Relaxed structures from a DFT study of Ir on Ni's site in NiSi2 (Fm-3m)

They can include metastable forms and reference structures, such as a clean host or a free molecule. Learned potentials proposed many of the starting structures, and made any amorphous part.

A periodic cell (IrNi31Si64), relaxed in PBEsol:
96
Lattice="0 0 10.7796 10.7796 0 0 0 10.7796 0" pbc="T T T"
Ni 0.001 -0.001 0
Ni 2.665 2.724 0
Ni 8.118 2.725 0
Ni 0.002 5.389 0
Ni 5.391 5.389 0
Ni 2.665 8.052 0
Ni 8.118 8.051 0
Ir 5.392 10.778 0
Si 1.348 1.349 1.351
Si 9.435 1.35 1.352
Si 3.988 1.402 1.403
Si 6.795 1.402 1.404
Si 4.04 4.042 1.351
Si 6.743 4.043 1.351
Si 1.334 4.056 1.352
Si 9.449 4.056 1.352
Si 1.334 6.721 1.353
Si 4.04 6.734 1.351
Si 6.742 6.734 1.351
Si 9.449 6.721 1.353
Si 1.348 9.427 1.351
Si 3.988 9.375 1.403
Si 6.795 9.375 1.404
Si 9.435 9.427 1.351
Ni 0.002 2.695 2.696
Ni 5.391 2.726 2.726
Ni 2.695 5.388 2.697
Ni 8.088 5.388 2.697
Ni 0.001 8.082 2.696
Ni 5.391 8.052 2.727
Ni 2.665 10.778 2.727
Ni 8.118 10.778 2.727
Si 4.04 1.35 4.043
Si 6.742 1.35 4.043
Si 1.347 4.043 4.045
Si 9.436 4.043 4.045
Si 1.346 6.734 4.044
Si 9.436 6.734 4.045
Si 4.04 9.427 4.044
Si 6.742 9.427 4.044
Si 1.334 1.351 4.057
Si 9.449 1.351 4.057
Si 4.039 4.056 4.057
Si 6.744 4.056 4.057
Si 4.039 6.721 4.057
Si 6.744 6.721 4.057
Si 1.334 9.426 4.057
Si 9.449 9.426 4.058
Ni 5.391 -0.001 5.39
Ni 2.695 2.695 5.39
Ni 8.087 2.694 5.39
Ni 0.002 5.389 5.39
Ni 5.392 5.388 5.39
Ni 2.695 8.081 5.39
Ni 8.088 8.082 5.39
Ni 0.002 10.778 5.39
Si 4.04 1.35 6.736
Si 6.742 1.35 6.736
Si 1.334 1.351 6.723
Si 9.449 1.351 6.723
Si 1.347 4.044 6.735
Si 9.436 4.043 6.735
Si 4.039 4.056 6.722
Si 6.744 4.056 6.722
Si 1.347 6.733 6.735
Si 4.039 6.721 6.722
Si 6.744 6.721 6.723
Si 9.436 6.733 6.735
Si 1.334 9.426 6.722
Si 4.04 9.427 6.736
Si 6.743 9.428 6.736
Si 9.449 9.426 6.722
Ni 0.002 2.695 8.083
Ni 5.391 2.725 8.053
Ni 2.695 5.388 8.084
Ni 8.088 5.388 8.084
Ni 0.002 8.082 8.083
Ni 5.391 8.052 8.052
Ni 2.665 10.778 8.054
Ni 8.118 10.778 8.053
Si 1.347 1.35 9.428
Si 3.988 1.402 9.376
Si 6.795 1.402 9.376
Si 9.435 1.35 9.428
Si 4.04 4.042 9.429
Si 6.742 4.042 9.429
Si 1.334 4.056 9.427
Si 9.449 4.056 9.427
Si 1.334 6.721 9.427
Si 4.04 6.735 9.428
Si 6.742 6.735 9.428
Si 9.449 6.721 9.427
Si 1.348 9.427 9.429
Si 3.988 9.375 9.376
Si 6.795 9.374 9.376
Si 9.435 9.427 9.429
